Relaxed surfaces of Li6Sr2Al (C2/m)

Miller indices refer to the conventional cell with roughly a = 10.8 Å, b = 6.2 Å, c = 7.2 Å, beta = 102.9°. A slab's termination, or an adsorbate's site, needn't be the most stable one. Unless it was free, the lattice is the bulk crystal's, which may come from another functional.

A (110) slab with H added as an adsorbate (2 Al, 1 H, 12 Li and 4 Sr atoms), relaxed in RPBE with the first 11 atoms held:
19
Lattice="6.3242 0 0 -1.3073 7.0557 0 0 0 24.9719" pbc="T T F"
Sr 1.735 6.377 6.675
Li 4.851 4.781 6.809
Li 1.609 2.508 7.588
Li 5.017 2.088 7.664
Al -1.272 6.928 8.626
Li 0.247 4.627 9.171
Li 3.428 4.351 9.254
Sr 3.161 0.69 10.361
Li 0.027 2.166 10.467
Li 1.836 4.306 12.005
Sr 5.026 5.782 12.111
Li 4.769 2.086 13.138
Li 1.674 1.931 13.436
Al 1.857 6.561 13.811
Li 0.254 3.927 14.914
Li 3.05 4.256 14.873
H 1.736 2.693 15.27
Li 3.274 1.657 15.613
Sr 0.086 0.174 15.69

A (110) slab with H added as an adsorbate (2 Al, 1 H, 12 Li and 4 Sr atoms), relaxed in RPBE with the first 11 atoms held:
19
Lattice="6.3242 0 0 -1.3073 7.0557 0 0 0 24.9719" pbc="T T F"
Sr 1.735 6.377 6.675
Li 4.851 4.781 6.809
Li 1.609 2.508 7.588
Li 5.017 2.088 7.664
Al -1.272 6.928 8.626
Li 0.247 4.627 9.171
Li 3.428 4.351 9.254
Sr 3.161 0.69 10.361
Li 0.027 2.166 10.467
Li 1.836 4.306 12.005
Sr 5.026 5.782 12.111
Li 4.709 2.066 13.159
Li 1.521 1.881 13.276
Al 1.828 6.689 13.762
Li 3.251 4.392 14.644
H 4.968 5.01 14.617
Li 0.269 4.169 14.771
Li 2.99 1.648 15.643
Sr 6.203 0.098 15.684

A (110) slab with OH added as an adsorbate (2 Al, 1 H, 12 Li, 1 O and 4 Sr atoms), relaxed in RPBE with the first 11 atoms held:
20
Lattice="6.3242 0 0 -1.3073 7.0557 0 0 0 24.9719" pbc="T T F"
Sr 1.735 6.377 6.675
Li 4.851 4.781 6.809
Li 1.609 2.508 7.588
Li 5.017 2.088 7.664
Al -1.272 6.928 8.626
Li 0.247 4.627 9.171
Li 3.428 4.351 9.254
Sr 3.161 0.69 10.361
Li 0.027 2.166 10.467
Li 1.836 4.306 12.005
Sr 5.026 5.782 12.111
Li 1.588 1.824 13.056
Li 4.7 2.177 13.13
Al 1.832 6.651 13.814
Li 0.252 3.961 15.033
Li 2.912 4.379 15.142
Li 3.188 1.791 15.607
Sr 0.168 0.491 15.715
O 1.641 2.874 15.989
H 1.553 3.15 16.92

A (110) slab with OH added as an adsorbate (2 Al, 1 H, 12 Li, 1 O and 4 Sr atoms), relaxed in RPBE with the first 11 atoms held:
20
Lattice="6.3242 0 0 -1.3073 7.0557 0 0 0 24.9719" pbc="T T F"
Sr 1.735 6.377 6.675
Li 4.851 4.781 6.809
Li 1.609 2.508 7.588
Li 5.017 2.088 7.664
Al -1.272 6.928 8.626
Li 0.247 4.627 9.171
Li 3.428 4.351 9.254
Sr 3.161 0.69 10.361
Li 0.027 2.166 10.467
Li 1.836 4.306 12.005
Sr 5.026 5.782 12.111
Li 4.669 2.026 13.199
Li 1.465 1.886 13.373
Al 1.826 6.596 13.781
Li 3.271 4.382 15.056
Li 0.166 4.174 15.194
Li 2.938 1.496 15.684
Sr 6.157 0.072 15.925
O 4.87 4.756 16.104
H 4.814 4.166 16.875

A (110) slab (2 Al, 12 Li and 4 Sr atoms), relaxed in RPBE with the first 11 atoms held:
18
Lattice="6.3242 0 0 -1.3073 7.0557 0 0 0 24.9719" pbc="T T F"
Sr 1.735 6.377 6.675
Li 4.851 4.781 6.809
Li 1.609 2.508 7.588
Li 5.017 2.088 7.664
Al -1.272 6.928 8.626
Li 0.247 4.627 9.171
Li 3.428 4.351 9.254
Sr 3.161 0.69 10.361
Li 0.027 2.166 10.467
Li 1.836 4.306 12.005
Sr 5.026 5.782 12.111
Li 4.765 2.113 13.211
Li 1.625 1.852 13.305
Al 1.83 6.61 13.829
Li 3.171 4.4 14.822
Li 0.251 3.974 14.878
Li 3.365 1.692 15.648
Sr 0.158 0.109 15.801

A (001) slab (2 Al, 12 Li and 4 Sr atoms), relaxed in RPBE:
18
Lattice="6.3242 0 0 -3.1703 5.4721 0 0 0 27.2793" pbc="T T F"
Li -0.024 1.837 7.789
Li -1.604 4.569 7.761
Li 1.552 4.572 7.789
Sr 3.119 1.847 9.429
Al -0.001 0 10.063
Sr -0.066 3.683 10.992
Li 4.886 0.829 12.334
Li 1.533 0.95 12.615
Li 3.1 3.669 12.615
Li -1.254 2.556 14.665
Li 0.313 5.275 14.665
Li -3.04 5.397 14.945
Sr 1.913 2.543 16.287
Al 5.018 0.753 17.217
Sr -1.272 4.378 17.85
Li 0.294 1.653 19.49
Li 3.451 1.656 19.518
Li 1.871 4.389 19.49

A (001) slab with H added as an adsorbate (2 Al, 1 H, 12 Li and 4 Sr atoms), relaxed in RPBE with the first 12 atoms held:
19
Lattice="3.1538 5.4721 0 -6.3242 0 0 0 0 27.2793" pbc="T T F"
Li -0.024 1.837 6.539
Li -1.604 4.569 6.511
Li 1.552 4.572 6.539
Sr -3.205 1.847 8.179
Al -0.001 0 8.813
Sr -0.066 3.683 9.742
Li -1.438 0.829 11.084
Li -4.791 0.95 11.365
Li -3.224 3.669 11.365
Li -1.254 2.556 13.415
Li 0.313 5.275 13.415
Li -3.04 5.397 13.695
Sr -4.407 2.54 15.071
Al -1.321 0.762 15.972
Sr -1.261 4.372 16.523
H -4.476 2.58 17.908
Li 0.276 1.637 18.178
Li -2.883 1.661 18.202
Li 1.876 4.413 18.178

A (001) slab with H added as an adsorbate (2 Al, 1 H, 12 Li and 4 Sr atoms), relaxed in RPBE with the first 12 atoms held:
19
Lattice="3.1538 5.4721 0 -6.3242 0 0 0 0 27.2793" pbc="T T F"
Li -0.024 1.837 6.539
Li -1.604 4.569 6.511
Li 1.552 4.572 6.539
Sr -3.205 1.847 8.179
Al -0.001 0 8.813
Sr -0.066 3.683 9.742
Li -1.438 0.829 11.084
Li -4.791 0.95 11.365
Li -3.224 3.669 11.365
Li -1.254 2.556 13.415
Li 0.313 5.275 13.415
Li -3.04 5.397 13.695
Sr -4.422 2.531 14.967
Al -1.345 0.775 15.925
Sr -1.281 4.288 16.672
Li 1.886 4.369 18.071
Li -3.091 1.396 18.246
Li 0.425 1.424 18.191
H -4.525 0.314 18.614

A (001) slab with H added as an adsorbate (2 Al, 1 H, 12 Li and 4 Sr atoms), relaxed in RPBE with the first 12 atoms held:
19
Lattice="3.1538 5.4721 0 -6.3242 0 0 0 0 27.2793" pbc="T T F"
Li -0.024 1.837 6.539
Li -1.604 4.569 6.511
Li 1.552 4.572 6.539
Sr -3.205 1.847 8.179
Al -0.001 0 8.813
Sr -0.066 3.683 9.742
Li -1.438 0.829 11.084
Li -4.791 0.95 11.365
Li -3.224 3.669 11.365
Li -1.254 2.556 13.415
Li 0.313 5.275 13.415
Li -3.04 5.397 13.695
Sr -4.445 2.559 15.23
Al -1.356 0.78 15.893
Sr -1.288 4.385 16.611
Li -2.68 1.538 18.569
Li 0.079 1.546 18.564
Li 1.851 4.612 18.566
H -1.294 0.733 19.446

A (001) slab with OH added as an adsorbate (2 Al, 1 H, 12 Li, 1 O and 4 Sr atoms), relaxed in RPBE with the first 12 atoms held:
20
Lattice="3.1538 5.4721 0 -6.3242 0 0 0 0 27.2793" pbc="T T F"
Li -0.024 1.837 6.539
Li -1.604 4.569 6.511
Li 1.552 4.572 6.539
Sr -3.205 1.847 8.179
Al -0.001 0 8.813
Sr -0.066 3.683 9.742
Li -1.438 0.829 11.084
Li -4.791 0.95 11.365
Li -3.224 3.669 11.365
Li -1.254 2.556 13.415
Li 0.313 5.275 13.415
Li -3.04 5.397 13.695
Sr -4.438 2.559 15.231
Al -1.342 0.776 15.888
Sr -1.289 4.391 16.599
Li -2.691 1.552 18.592
Li 0.091 1.568 18.592
Li 1.848 4.612 18.589
O -1.293 0.747 19.559
H -1.287 0.743 20.527

A (001) slab with OH added as an adsorbate (2 Al, 1 H, 12 Li, 1 O and 4 Sr atoms), relaxed in RPBE with the first 12 atoms held:
20
Lattice="3.1538 5.4721 0 -6.3242 0 0 0 0 27.2793" pbc="T T F"
Li -0.024 1.837 6.539
Li -1.604 4.569 6.511
Li 1.552 4.572 6.539
Sr -3.205 1.847 8.179
Al -0.001 0 8.813
Sr -0.066 3.683 9.742
Li -1.438 0.829 11.084
Li -4.791 0.95 11.365
Li -3.224 3.669 11.365
Li -1.254 2.556 13.415
Li 0.313 5.275 13.415
Li -3.04 5.397 13.695
Sr -4.39 2.531 14.904
Al -1.259 0.727 16.221
Sr -1.243 4.362 16.52
Li -2.923 1.686 18.423
Li 0.43 1.698 18.421
Li 1.901 4.251 18.419
O -4.405 2.541 19.222
H -4.407 2.542 20.193

A (001) slab with OH added as an adsorbate (2 Al, 1 H, 12 Li, 1 O and 4 Sr atoms), relaxed in RPBE with the first 12 atoms held:
20
Lattice="3.1538 5.4721 0 -6.3242 0 0 0 0 27.2793" pbc="T T F"
Li -0.024 1.837 6.539
Li -1.604 4.569 6.511
Li 1.552 4.572 6.539
Sr -3.205 1.847 8.179
Al -0.001 0 8.813
Sr -0.066 3.683 9.742
Li -1.438 0.829 11.084
Li -4.791 0.95 11.365
Li -3.224 3.669 11.365
Li -1.254 2.556 13.415
Li 0.313 5.275 13.415
Li -3.04 5.397 13.695
Sr -4.416 2.538 14.942
Al -1.332 0.799 15.914
Sr -1.27 4.3 16.708
Li 1.901 4.409 18.034
Li -3.065 1.426 18.299
Li 0.432 1.454 18.264
O -4.501 0.286 18.736
H -1.35 5.283 19.582

A (001) slab (2 Al, 12 Li and 4 Sr atoms), relaxed in RPBE with the first 12 atoms held:
18
Lattice="3.1538 5.4721 0 -6.3242 0 0 0 0 27.2793" pbc="T T F"
Li -0.024 1.837 6.539
Li -1.604 4.569 6.511
Li 1.552 4.572 6.539
Sr -3.205 1.847 8.179
Al -0.001 0 8.813
Sr -0.066 3.683 9.742
Li -1.438 0.829 11.084
Li -4.791 0.95 11.365
Li -3.224 3.669 11.365
Li -1.254 2.556 13.415
Li 0.313 5.275 13.415
Li -3.04 5.397 13.695
Sr -4.415 2.545 15.037
Al -1.326 0.764 15.956
Sr -1.276 4.38 16.601
Li 0.282 1.657 18.239
Li 1.861 4.397 18.239
Li -2.883 1.662 18.288

A (021) slab (4 Al, 24 Li and 8 Sr atoms), relaxed in r2SCAN+rVV10:
36
Lattice="8.6139 0 0 3.677 9.5879 0 0 0 25.7394" pbc="T T F"
Li 11.496 7.681 7.251
Li 2.463 0.876 7.686
Sr 6.624 2.655 8.101
Li 9.415 5.469 8.356
Li 3.558 4.289 8.922
Al 8.611 0.016 9.031
Sr 6.082 7.022 8.981
Li 9.302 8.965 8.984
Li 1.141 2.563 9.468
Li 4.049 1.717 10.269
Li 7.915 4.758 10.917
Sr 2.709 7.019 11.032
Li 1.855 0.068 11.194
Al 5.052 4.204 11.387
Li 2.167 3.713 11.805
Sr 7.339 1.406 11.859
Li 8.282 8.434 11.934
Li 6.054 6.665 12.386
Li 9.011 5.982 13.353
Li 6.783 4.212 13.805
Sr 4.049 1.652 13.88
Li 4.285 8.934 13.934
Al 10.014 8.442 14.352
Li 9.534 2.99 14.545
Sr 3.743 5.627 14.708
Li 7.151 7.888 14.823
Li 7.339 1.342 15.471
Li 1.634 0.495 16.272
Al 2.778 3.043 16.709
Li 5.764 3.681 16.756
Sr 8.983 5.624 16.759
Li 11.508 8.358 16.817
Li 5.651 7.177 17.384
Sr 4.764 0.403 17.639
Li 8.925 2.182 18.053
Li 3.57 4.965 18.488

A (110) slab (3 Al, 18 Li and 6 Sr atoms), relaxed in r2SCAN+rVV10:
27
Lattice="6.2252 0 0 -1.2549 7.0353 0 0 0 30.1925" pbc="T T F"
Sr 1.759 6.338 7.93
Li 4.817 4.736 7.983
Li 4.991 2.04 8.831
Li 1.626 2.487 8.758
Al -1.223 6.864 9.838
Li 0.283 4.574 10.343
Li 3.429 4.269 10.444
Sr 3.124 0.639 11.55
Li 0.03 2.145 11.653
Li 1.87 4.249 13.13
Sr 5.004 5.756 13.249
Li 4.671 1.982 14.338
Li 1.665 1.749 14.435
Al 1.861 6.481 15.096
Li 3.312 4.177 15.757
Li 0.305 3.944 15.854
Sr -0.028 0.17 16.943
Li 3.106 1.677 17.063
Li 4.946 3.78 18.539
Sr 1.853 5.287 18.642
Li 1.548 1.657 19.748
Li 4.694 1.352 19.849
Al 4.945 6.097 20.355
Li 3.351 3.439 21.435
Li -0.015 3.886 21.362
Li 0.16 1.19 22.209
Sr 1.963 6.624 22.263

A (001) slab (2 Al, 12 Li and 4 Sr atoms), relaxed in r2SCAN+rVV10:
18
Lattice="6.2252 0 0 -3.1158 5.3894 0 0 0 27.2683" pbc="T T F"
Li -1.588 4.508 7.726
Li -0.034 1.814 7.763
Li 1.522 4.511 7.763
Sr 3.06 1.826 9.448
Al 6.216 0.005 10.054
Sr -0.074 3.634 10.967
Li 4.811 0.816 12.32
Li 1.511 0.949 12.627
Li 3.044 3.606 12.627
Li -1.19 2.507 14.642
Li 0.344 5.165 14.642
Li -2.957 5.298 14.949
Sr 1.929 2.479 16.301
Al 4.979 0.719 17.215
Sr -1.205 4.287 17.82
Li 0.332 1.603 19.505
Li 3.442 1.606 19.542
Li 1.888 4.3 19.505

A (310) slab (4 Al, 24 Li and 8 Sr atoms), relaxed in r2SCAN+rVV10:
36
Lattice="7.1463 0 0 1.0932 10.7232 0 0 0 28.4842" pbc="T T F"
Li 6.861 10.622 7.706
Li 2.233 0.096 8.306
Li 4.684 2.008 9.405
Sr 6.893 7.337 9.51
Sr 1.073 3.256 9.703
Li 3.138 8.475 9.886
Al 8.234 10.704 9.993
Li 5.548 10.127 10.539
Li 4.883 4.78 10.765
Li 2.425 5.919 11.495
Li 2.248 0.648 11.629
Li 4.797 7.535 12.321
Al 7.096 5.415 12.619
Sr 5.891 1.89 12.656
Sr 1.199 8.896 12.867
Li 2.238 3.329 12.999
Li 4.587 4.855 13.71
Li 4.974 10.173 13.967
Li 2.172 6.073 14.517
Li 1.467 0.669 14.775
Li 3.815 2.194 15.485
Sr 5.948 7.351 15.617
Sr 7.309 3.633 15.828
Al 6.103 0.108 15.865
Li 2.349 8.711 16.163
Li 3.805 4.876 16.855
Li 4.721 10.327 16.989
Li 1.17 0.743 17.719
Li 1.598 6.12 17.945
Al 6.058 5.542 18.491
Li 4.009 7.772 18.599
Sr 4.98 2.268 18.781
Sr 7.399 8.909 18.974
Li 1.369 3.516 19.08
Li 3.82 5.428 20.178
Li 7.432 5.625 20.779

A (31-1) slab (4 Al, 24 Li and 8 Sr atoms), relaxed in r2SCAN+rVV10 with the first 14 atoms held:
36
Lattice="8.6139 0 0 2.7747 9.0601 0 0 0 27.2618" pbc="T T F"
Al 6.367 4.961 11.573
Sr 7.619 1.479 11.816
Li 3.422 5.198 12.224
Li 8.179 7.224 12.437
Li 2.39 2.532 12.609
Li 5.322 3.292 13.545
Li 10.921 7.66 13.717
Li 4.289 0.625 13.93
Sr 8.707 4.344 14.338
Al 1.345 0.862 14.581
Sr 5.372 6.44 14.824
Li 7.014 1.099 15.232
Li 3.157 3.125 15.445
Li 8.757 7.493 15.617
Li 9.499 7.672 7.463
Li 5.452 8.809 7.698
Sr 7.379 3.113 8.207
Sr 3.818 5.623 8.75
Al 0.059 0.051 8.902
Li 5.393 0.306 9.354
Li 2.001 2.189 9.383
Li 7.352 6.434 9.375
Li 10.151 7.324 10.472
Li 4.597 2.877 10.709
Li 9.253 4.62 10.869
Sr 5.118 8.383 11.323
Li 3.033 8.332 16.633
Li 5.735 3.643 16.926
Li 2.159 5.518 16.855
Sr 3.95 0.31 17.428
Al 7.664 5.741 17.36
Sr 8.912 2.476 17.785
Li 4.9 6.419 18.24
Li 9.656 7.152 18.787
Li 3.549 3.852 18.925
Li 6.954 4.941 19.796

A (100) slab (3 Al, 18 Li and 6 Sr atoms), relaxed in r2SCAN+rVV10:
27
Lattice="6.2221 0 0 0 7.1463 0 0 0 29.1761" pbc="T T F"
Sr 0 4.746 7.76
Li 1.624 0.901 7.89
Li 4.598 0.901 7.89
Li 3.111 3.504 8.223
Al 3.111 5.989 9.37
Li 3.111 1.443 10.426
Li 1.54 3.832 10.701
Li 4.682 3.832 10.701
Sr 0 0.147 10.886
Sr 3.111 5.952 12.982
Li 1.566 2.209 13.249
Li 4.656 2.209 13.249
Li 0 4.625 13.379
Al 0 0 14.588
Li 0 2.522 15.797
Li 1.566 4.938 15.927
Li 4.656 4.938 15.927
Sr 3.111 1.194 16.194
Sr 0 7 18.29
Li 1.54 3.314 18.475
Li 4.682 3.314 18.475
Li 3.111 5.703 18.75
Al 3.111 1.157 19.807
Li 3.111 3.642 20.953
Li 1.624 6.245 21.286
Li 4.598 6.245 21.286
Sr 0 2.401 21.416

A (311) slab (4 Al, 24 Li and 8 Sr atoms), relaxed in r2SCAN+rVV10 with the first 16 atoms held:
36
Lattice="9.4754 0 0 4.1713 9.3834 0 0 0 25.8542" pbc="T T F"
Sr 5.294 5.877 11.165
Al 0 0 11.607
Li 1.902 2.037 11.558
Li 8.893 6.92 11.563
Li 4.754 2.463 11.651
Li 11.745 7.347 11.656
Sr 8.352 3.506 12.049
Li 6.865 8.845 12.873
Li 2.696 4.418 12.981
Sr 6.513 0.373 13.806
Li 0.636 1.416 14.203
Al 5.39 3.879 14.247
Li 7.292 5.916 14.198
Li 3.488 1.842 14.296
Li 10.144 6.342 14.292
Sr 4.267 7.386 14.689
Li 5.91 5.931 7.602
Li 10.302 6.706 8.184
Sr 9.452 2.275 8.517
Li 3.318 3.764 8.931
Li 6.196 3.175 9.027
Li 3.635 7.991 9.073
Al 8.065 5.392 9.296
Sr 7.4 8.996 9.358
Li 6.816 0.357 10.271
Li 10.795 5.063 10.358
Li 8.242 8.2 15.496
Li 8.049 3.522 15.584
Sr 2.161 4.266 16.496
Al 10.971 7.87 16.558
Li 8.67 0.704 16.827
Li 5.926 5.272 16.781
Li 2.072 0.115 16.923
Sr 5.414 1.604 17.337
Li 8.734 6.557 17.67
Li 3.651 7.331 18.252

A (31-2) slab (5 Al, 30 Li and 10 Sr atoms), relaxed in r2SCAN+rVV10 with the first 17 atoms held:
45
Lattice="8.6139 0 0 0.9023 10.7409 0 0 0 27.5028" pbc="T T F"
Li 6.307 8.483 11.863
Li 9.049 7.171 12.19
Sr 4.587 3.229 12.775
Li 6.537 0.37 13.141
Li 1.202 4.466 13.23
Al 4.494 10.435 13.295
Li 6.884 5.664 13.361
Li 1.55 9.76 13.449
Sr 3.499 6.901 13.815
Li 7.652 2.959 14.4
Li 1.78 1.647 14.728
Sr 6.834 8.447 15.313
Li 8.784 5.588 15.679
Al 5.839 4.912 15.833
Li 3.449 9.683 15.767
Li 8.229 0.141 15.898
Li 2.895 4.237 15.987
Li 6.183 0.68 7.891
Sr 0.852 3.357 7.861
Li 6.027 4.3 7.905
Li 2.904 0.469 7.967
Li 3.376 5.938 8.135
Al 0.183 0.119 8.642
Sr 8.098 7.623 8.594
Li 3.933 3.145 9.381
Li 6.857 2.215 10.058
Sr 3.122 8.668 10.31
Li 5.242 5.783 10.472
Li 4.652 0.332 10.627
Al 2.273 5.237 10.666
Li 8.027 4.823 10.775
Li 8.398 10.05 10.796
Sr 1.334 1.67 11.386
Sr 4.872 1.41 16.276
Li 1.334 8.051 16.953
Li 4.151 6.865 17.158
Sr 8.214 2.876 17.767
Al 7.781 10.079 18.069
Li 4.913 4.185 18.409
Li 4.981 9.622 18.48
Li 2.112 5.468 18.738
Li 1.878 10.202 18.679
Sr 7.246 6.872 18.907
Li 2.873 2.114 19.077
Li 5.815 1.082 19.901

A (112) slab (4 Al, 24 Li and 8 Sr atoms), relaxed in r2SCAN+rVV10 with the first 15 atoms held:
36
Lattice="6.2252 0 0 -1.2613 13.4642 0 0 0 26.3924" pbc="T T F"
Sr 1.878 5.329 11.633
Li 3.43 2.203 11.7
Li 0.194 2.383 11.832
Li 0.405 10.733 11.971
Li 3.395 10.912 12.103
Sr 4.947 7.787 12.17
Li 0.626 13.383 13.09
Al 4.97 4.256 13.302
Li 1.828 8.593 13.514
Sr 4.994 0.724 14.434
Li -0.941 11.063 14.501
Li 2.049 11.243 14.633
Li 3.521 6.129 14.772
Li 0.285 6.308 14.904
Sr 1.838 3.183 14.971
Li 0.087 4.063 8.048
Li 3.337 3.845 8.225
Li 3.437 6.827 8.91
Li 0.508 6.925 8.912
Sr 4.985 9.948 8.959
Al 4.975 1.856 9.39
Li 1.571 2.033 9.466
Sr 1.867 12.551 9.528
Li 5.007 4.472 10.45
Al 1.931 8.932 10.406
Li 4.876 13.231 10.874
Li 3.959 8.885 15.5
Al 0.551 13.129 16.114
Li 4.942 4.101 16.239
Sr 0.854 9.079 17.017
Li 3.269 1.506 17.647
Li 4.143 6.854 17.606
Sr 3.863 11.928 17.629
Li 0.295 1.777 17.745
Li 1.257 5.179 17.838
Li 4.362 3.996 18.931

A (221) slab (5 Al, 30 Li and 10 Sr atoms), relaxed in r2SCAN+rVV10 with the first 9 atoms held:
45
Lattice="6.2252 0 0 0.5995 15.5767 0 0 0 25.9586" pbc="T T F"
Sr 4.947 8.968 12.542
Li 4.996 5.205 12.719
Li 5.284 12.985 12.738
Li 2.049 13.207 12.752
Al 0 0 12.979
Li 4.776 2.37 13.206
Li 1.54 2.592 13.221
Li 1.828 10.372 13.239
Sr 1.878 6.609 13.416
Li 4.887 0.537 7.485
Li 1.428 4.22 7.479
Sr 1.769 11.595 7.734
Li 2.424 15.555 7.786
Li 4.41 4.83 8.024
Li 1.75 7.399 7.975
Al 3.115 2.339 8.638
Sr 4.927 9.031 8.645
Li 4.849 13.125 8.597
Sr 6.227 2.43 10.117
Li 0.29 6.181 10.172
Li 3.334 6.521 10.235
Li 0.761 14.277 10.272
Al 1.833 8.972 10.428
Li 6.601 11.389 10.766
Li 3.387 11.548 10.793
Li 3.061 3.838 10.936
Sr 3.2 0.012 11
Li 3.764 11.739 15.023
Sr 3.625 15.565 14.959
Li 3.438 4.029 15.165
Li 0.223 4.188 15.192
Al 4.991 6.604 15.53
Li 6.064 1.299 15.686
Li 3.491 9.055 15.724
Li 6.535 9.395 15.786
Sr 0.598 13.147 15.841
Sr 1.898 6.546 17.314
Al 3.71 13.238 17.321
Li 1.976 2.451 17.362
Li 2.415 10.746 17.934
Li 5.075 8.178 17.984
Li 4.4 0.022 18.172
Sr 5.055 3.981 18.225
Li 5.397 11.357 18.48
Li 1.938 15.039 18.474

A (11-1) slab (3 Al, 18 Li and 6 Sr atoms), relaxed in r2SCAN+rVV10 with the first 9 atoms held:
27
Lattice="6.2252 0 0 1.8609 8.4105 0 0 0 28.6023" pbc="T T F"
Li 4.656 4.505 12.184
Li 1.667 4.38 12.369
Sr 6.248 1.277 13.298
Li 5.003 8.378 14.159
Al 3.116 2.99 14.301
Li 3.09 6.011 14.443
Sr 6.208 4.702 15.304
Li 4.565 1.599 16.233
Li 1.575 1.474 16.418
Li 1.454 1.56 7.914
Li 4.65 2.158 7.975
Sr 5.761 6.738 8.622
Li 2.718 4.699 9.247
Al 6.117 0.451 9.933
Li 6.255 3.358 10.031
Sr 3.082 1.593 10.955
Li 3.227 6.898 11.293
Li 6.551 6.863 11.892
Li 7.766 7.527 16.71
Li 4.865 7.491 17.309
Sr 3.15 4.386 17.648
Li 6.202 2.621 18.571
Al 6.34 5.528 18.669
Li 3.513 1.28 19.355
Sr 2.331 7.652 19.98
Li 1.582 3.821 20.627
Li 4.778 4.419 20.688

A (11-1) slab (5 Al, 30 Li and 10 Sr atoms), relaxed in r2SCAN+rVV10 with the first 9 atoms held:
45
Lattice="6.2252 0 0 1.8609 8.4105 0 0 0 37.5707" pbc="T T F"
Li 7.772 7.494 16.668
Li 4.782 7.37 16.853
Sr 3.139 4.267 17.782
Li 6.258 2.957 18.643
Al 6.232 5.979 18.785
Li 4.345 0.59 18.928
Sr 3.099 7.691 19.788
Li 1.456 4.588 20.718
Li 4.691 4.464 20.902
Li 1.491 1.25 7.974
Li 4.689 1.958 7.978
Sr 5.992 6.569 8.708
Li 2.884 4.44 9.136
Al 6.082 0.448 10.045
Li 6.262 3.257 10.01
Sr 3.066 1.477 11.02
Li 3.172 6.775 11.111
Li 6.523 6.835 12.033
Li 1.681 4.318 12.225
Li 4.621 4.45 12.173
Sr 6.258 1.22 13.395
Li 4.994 8.347 14.229
Al 3.087 2.979 14.326
Li 3.077 6.048 14.258
Sr 6.217 4.691 15.3
Li 4.547 1.594 16.255
Li 1.571 1.476 16.468
Li 2.806 2.071 21.103
Li 6.055 1.954 21.316
Sr 6.246 7.267 22.271
Al 1.29 0.569 23.245
Li 1.244 3.611 23.342
Li 3.161 5.91 23.313
Sr 4.344 2.327 24.176
Li 4.557 7.64 25.346
Li 7.842 7.509 25.398
Li 5.94 5.123 25.537
Li 3.066 5.183 26.459
Sr 1.311 2.07 26.551
Al 4.521 3.099 27.525
Li 4.34 0.29 27.561
Li 3.354 7.518 28.434
Sr 6.471 5.389 28.863
Li 5.913 1.589 29.592
Li 2.886 2.298 29.597

A (11-2) slab (4 Al, 24 Li and 8 Sr atoms), relaxed in r2SCAN+rVV10:
36
Lattice="6.2252 0 0 -1.2486 12.2502 0 0 0 26.5834" pbc="T T F"
Li 3.292 6.531 7.406
Li 0.082 2.91 7.699
Sr 2.175 10.295 8.249
Li 0.176 7.041 8.308
Al 0.107 0.13 8.879
Sr 3.219 1.87 9.085
Li 1.715 4.926 9.464
Li 4.662 4.98 9.505
Li 5.242 9.505 9.554
Li 3.096 7.389 10.415
Li 0.416 11.646 10.992
Li 3.528 11.6 11.201
Sr 0.108 2.482 11.495
Al 3.128 4.419 11.851
Sr 0.01 6.371 12.152
Li 1.563 9.436 12.24
Li 4.768 9.386 12.406
Li 3.214 1.548 12.777
Li -0.092 11.723 13.806
Li 4.579 3.884 14.177
Li 1.559 3.835 14.343
Sr 3.112 6.9 14.432
Al -0.006 8.851 14.733
Sr 3.014 10.789 15.089
Li 5.819 1.67 15.383
Li 2.706 1.624 15.592
Li 0.026 5.881 16.169
Li 4.106 3.765 17.029
Li 1.407 8.344 17.12
Li 4.686 8.291 17.079
Sr -0.097 11.401 17.499
Al 4.264 0.89 17.704
Sr 0.948 2.975 18.334
Li 2.947 6.229 18.275
Li 3.04 10.36 18.884
Li -0.169 6.74 19.177
